Relaxed surfaces of SnTe3CaMg (P3m1)

Miller indices refer to the conventional cell with roughly a = 4.4 Å, c = 10.8 Å. A slab's termination, or an adsorbate's site, needn't be the most stable one. Unless it was free, the lattice is the bulk crystal's, which may come from another functional.

A (01-12) slab (5 Ca, 5 Mg, 5 Sn and 15 Te atoms), relaxed in r2SCAN+rVV10 with the first 6 atoms held:
30
Lattice="4.3897 0 0 0 13.2277 0 0 0 27.6723" pbc="T T F"
Te 0 9.023 13.732
Te 0 4.479 13.826
Ca 2.195 6.752 13.778
Mg 2.195 11.082 13.834
Sn 2.195 2.204 13.876
Te 0 13.135 13.941
Te 0 0.125 7.535
Te 0 4.687 7.461
Ca 2.195 2.407 7.626
Te 0 8.692 7.645
Sn 2.195 11.001 7.685
Mg 2.195 6.681 7.881
Sn 0 0.051 10.588
Mg 0 8.862 10.558
Te 2.195 2.272 10.703
Ca 0 4.549 10.655
Te 2.195 6.809 10.716
Te 2.195 10.909 10.671
Te 2.195 11.155 16.818
Te 2.195 2.037 16.951
Te 2.195 6.618 17.043
Ca 0 8.903 16.969
Mg 0 13.181 16.985
Sn 0 4.277 17.124
Mg 2.195 2.188 19.785
Ca 2.195 11.138 19.903
Te 0 0.143 19.991
Sn 2.195 6.625 20.017
Te 0 8.873 20.133
Te 0 4.156 20.169

A (11-20) slab (5 Ca, 5 Mg, 5 Sn and 15 Te atoms), relaxed in r2SCAN+rVV10:
30
Lattice="7.6031 0 0 0 10.8243 0 0 0 23.7993" pbc="T T F"
Te 6.477 1.947 7.416
Te 0.875 8.734 7.411
Sn 4.146 0.234 7.497
Te 3.887 5.754 7.488
Ca 1.364 3.97 7.561
Mg 6.216 7.25 8.077
Te 2.552 1.855 9.425
Mg 2.387 7.356 9.488
Sn 0.006 10.696 9.463
Ca 5.09 3.76 9.631
Te 4.857 9.127 9.74
Te 0.056 5.513 9.823
Sn 3.873 0.201 11.9
Te 6.314 1.918 11.9
Ca 1.406 3.623 11.9
Te 3.858 5.716 11.9
Mg 6.378 7.261 11.9
Te 1.185 8.848 11.9
Te 0.056 5.513 13.976
Te 4.857 9.127 14.059
Ca 5.09 3.76 14.169
Mg 2.387 7.356 14.311
Sn 0.006 10.696 14.337
Te 2.552 1.855 14.374
Mg 6.216 7.25 15.722
Ca 1.364 3.97 16.238
Sn 4.146 0.234 16.302
Te 3.887 5.754 16.311
Te 6.477 1.947 16.384
Te 0.875 8.734 16.388

A (01-13) slab (10 Ca, 10 Mg, 10 Sn and 30 Te atoms), relaxed in r2SCAN+rVV10 with the first 24 atoms held:
60
Lattice="8.7793 0 0 -2.1948 15.7236 0 0 0 28.1051" pbc="T T F"
Ca 0 9.97 11.748
Ca 4.39 9.97 11.748
Te 2.195 7.751 12.245
Te 6.584 7.751 12.245
Sn 0 5.53 12.744
Sn 4.39 5.53 12.744
Te 2.195 3.292 13.262
Te 6.584 3.292 13.262
Mg 0 1.259 13.563
Mg 4.39 1.259 13.563
Te 0 14.944 13.87
Te 4.39 14.944 13.87
Ca 2.195 12.727 14.365
Ca 6.584 12.727 14.365
Te 0 10.508 14.862
Te 4.39 10.508 14.862
Sn 2.195 8.288 15.361
Sn 6.584 8.288 15.361
Te 0 6.049 15.879
Te 4.39 6.049 15.879
Mg 2.195 4.016 16.18
Mg 6.584 4.016 16.18
Te 0 1.978 16.487
Te 4.39 1.978 16.487
Sn 6.58 15.433 7.727
Te -0.074 13.487 8.083
Te 4.458 13.472 8.083
Te 0.014 9.488 8.589
Te 4.38 9.462 8.596
Mg 6.586 11.609 8.639
Mg 2.207 11.428 8.65
Ca 2.177 7.271 9.215
Ca 6.605 7.294 9.213
Te -0.006 5.053 9.65
Te 4.396 5.038 9.651
Sn 2.26 2.85 10.249
Sn 6.524 2.851 10.25
Te 0 0.525 10.615
Te 4.388 0.615 10.707
Mg 0.03 14.271 10.884
Mg 4.359 14.268 10.885
Te 2.194 12.2 11.353
Te 6.584 12.166 11.405
Ca -0.027 15.464 17.055
Ca 4.417 15.462 17.051
Te 6.585 13.188 17.478
Te 2.194 13.283 17.508
Sn -0.099 10.971 17.849
Sn 4.482 10.967 17.85
Te 6.583 8.75 18.449
Te 2.198 8.715 18.467
Mg 0.056 6.686 18.602
Mg 4.332 6.684 18.603
Te 2.184 4.752 19.177
Te 6.593 4.823 19.172
Ca -0.017 2.574 19.516
Ca 4.404 2.561 19.53
Te 2.213 0.445 20.122
Te 6.574 0.431 20.123
Sn 2.188 14.301 20.363

A (01-11) slab (8 Ca, 8 Mg, 8 Sn and 24 Te atoms), relaxed in r2SCAN+rVV10 with the first 18 atoms held:
48
Lattice="8.7793 0 0 -2.1948 11.4724 0 0 0 29.3671" pbc="T T F"
Ca 2.195 5.686 12.236
Ca 6.584 5.686 12.236
Te 0 7.884 12.807
Te 4.39 7.884 12.807
Mg 2.195 9.839 13.464
Mg 6.584 9.839 13.464
Te 2.195 0.313 14.123
Te 6.584 0.313 14.123
Sn 0 2.541 14.684
Sn 4.39 2.541 14.684
Te 2.195 4.745 15.253
Te 6.584 4.745 15.253
Ca 0 6.945 15.823
Ca 4.39 6.945 15.823
Te 2.195 9.144 16.394
Te 6.584 9.144 16.394
Mg 0 11.098 17.05
Mg 4.39 11.098 17.05
Sn 0.003 0.45 7.598
Te 2.18 2.322 8.025
Te 6.592 2.307 8.02
Ca 4.4 4.488 8.713
Ca -0.013 4.432 8.768
Te 2.198 6.697 9.157
Te 6.577 6.712 9.177
Mg 0.048 8.503 10.049
Mg 4.341 8.502 10.044
Te 6.586 10.535 10.288
Te 2.196 10.508 10.512
Sn 2.257 1.321 10.92
Sn 6.519 1.316 10.922
Te 4.389 3.474 11.612
Te 0.002 3.475 11.693
Te 4.392 1.606 17.589
Te 0 1.645 17.656
Sn 2.144 3.801 18.414
Sn 6.64 3.806 18.406
Te 0.007 6.041 18.935
Te 4.383 6.019 19.06
Ca 6.623 8.246 19.344
Ca 2.15 8.275 19.347
Te 4.402 10.344 20.006
Te -0.021 10.387 20.025
Mg -0.025 0.807 20.312
Mg 4.4 0.908 20.339
Te 6.492 2.645 21.276
Te 2.306 2.658 21.275
Sn 4.397 4.616 21.758
